Relaxed structures: Pmmn CuTe(001) on Fm-3m NaCl(100)

5 cells of CuTe(001) on 4 of NaCl(100), with [010] along [011]; the film is strained by −1.5% and −1.7% in the plane and +1.6% along its normal. The learned potential PET-MAD placed the film on the substrate, for up to three pairs of terminations. DFT then relaxed up to 6 Å on each side of the interface, with the rest of the substrate held and the rest of the film rigid, and the same atoms of each slab alone.

The interface (28 Cl, 20 Cu, 28 Na and 20 Te atoms), relaxed in r2SCAN+rVV10:
96
Lattice="3.9255 0 0 0 15.7018 0 0 0 44.8" pbc="T T F"
Cl 1.966 1.96 6.879
Cl 1.966 5.886 6.879
Cl 1.966 9.811 6.879
Cl 1.966 13.737 6.879
Na 0.003 -0.001 6.985
Na 0.003 3.925 6.985
Na 0.003 7.85 6.985
Na 0.003 11.775 6.985
Cl 0.003 -0.001 9.724
Na 1.974 1.968 9.692
Cl 0.003 3.925 9.724
Na 1.974 5.893 9.692
Cl 0.003 7.85 9.724
Na 1.974 9.819 9.692
Cl 0.003 11.776 9.724
Na 1.974 13.744 9.692
Na 0 0 12.491
Cl 1.963 1.963 12.491
Na 0 3.925 12.491
Cl 1.963 5.888 12.491
Na 0 7.851 12.491
Cl 1.963 9.814 12.491
Na 0 11.776 12.491
Cl 1.963 13.739 12.491
Cl 0 0 15.266
Na 1.963 1.963 15.266
Cl 0 3.925 15.266
Na 1.963 5.888 15.266
Cl 0 7.851 15.266
Na 1.963 9.814 15.266
Cl 0 11.776 15.266
Na 1.963 13.739 15.266
Na 0 0 18.042
Cl 1.963 1.963 18.042
Na 0 3.925 18.042
Cl 1.963 5.888 18.042
Na 0 7.851 18.042
Cl 1.963 9.814 18.042
Na 0 11.776 18.042
Cl 1.963 13.739 18.042
Cl 0 0.002 20.818
Na 1.963 1.966 20.838
Cl 0 3.929 20.815
Na 1.962 5.892 20.841
Cl 0 7.854 20.81
Na 1.963 9.815 20.842
Cl 0 11.777 20.812
Na 1.963 13.74 20.839
Na 3.925 7.857 23.547
Na 3.925 0.001 23.563
Cl 1.962 1.971 23.635
Na 3.925 3.938 23.555
Cl 1.962 5.901 23.642
Cl 1.962 9.812 23.645
Na 3.925 11.771 23.55
Cl 1.962 13.733 23.636
Te 3.919 1.708 27.004
Te 3.921 4.845 26.983
Te 3.919 7.99 26.978
Te 3.92 11.136 26.976
Te 3.92 14.276 27.001
Cu 1.956 1.717 28.679
Cu 1.958 4.832 28.657
Cu 1.956 7.989 28.651
Cu 1.957 11.148 28.65
Cu 1.957 14.269 28.676
Cu 3.92 0.143 29.218
Cu 3.92 3.282 29.221
Cu 3.919 6.404 29.2
Cu 3.92 9.577 29.196
Cu 3.919 12.697 29.216
Te 1.958 0.139 30.894
Te 1.957 3.285 30.897
Te 1.957 6.425 30.873
Te 1.958 9.558 30.869
Te 1.956 12.697 30.89
Te 3.92 1.708 34.135
Te 3.92 4.848 34.135
Te 3.92 7.989 34.135
Te 3.92 11.129 34.135
Te 3.92 14.269 34.135
Cu 1.96 1.717 35.809
Cu 1.96 4.857 35.809
Cu 1.96 7.998 35.809
Cu 1.96 11.138 35.809
Cu 1.96 14.278 35.809
Cu 3.919 0.141 36.354
Cu 3.919 3.282 36.354
Cu 3.919 6.422 36.354
Cu 3.919 9.563 36.354
Cu 3.919 12.703 36.354
Te 1.954 0.135 38.036
Te 1.954 3.275 38.036
Te 1.954 6.416 38.036
Te 1.954 9.556 38.036
Te 1.954 12.696 38.036

The strained slab of Pmmn CuTe(001) alone (20 Cu and 20 Te atoms), relaxed in r2SCAN+rVV10:
40
Lattice="3.9255 0 0 0 15.7018 0 0 0 24" pbc="T T F"
Te 0.007 1.722 6.526
Te 0.008 4.865 6.528
Te 0.005 8.002 6.53
Te 0.007 11.141 6.522
Te 0.005 14.286 6.527
Cu 1.972 1.729 8.21
Cu 1.973 4.865 8.212
Cu 1.97 8.013 8.212
Cu 1.972 11.15 8.205
Cu 1.971 14.271 8.21
Cu 0.009 0.154 8.748
Cu 0.005 12.707 8.75
Cu 0.01 3.295 8.751
Cu 0.01 6.434 8.755
Cu 0.007 9.589 8.752
Te 1.97 0.153 10.423
Te 1.971 3.293 10.428
Te 1.971 6.436 10.429
Te 1.967 9.575 10.427
Te 1.969 12.715 10.428
Te 0.008 1.727 13.577
Te 0.008 4.868 13.577
Te 0.008 8.008 13.577
Te 0.008 11.149 13.577
Te 0.008 14.289 13.577
Cu 1.973 1.737 15.251
Cu 1.973 4.877 15.251
Cu 1.973 8.018 15.251
Cu 1.973 11.158 15.251
Cu 1.973 14.298 15.251
Cu 0.007 0.161 15.796
Cu 0.007 3.302 15.796
Cu 0.007 6.442 15.796
Cu 0.007 9.582 15.796
Cu 0.007 12.723 15.796
Te 1.968 0.155 17.478
Te 1.968 3.295 17.478
Te 1.968 6.435 17.478
Te 1.968 9.576 17.478
Te 1.968 12.716 17.478
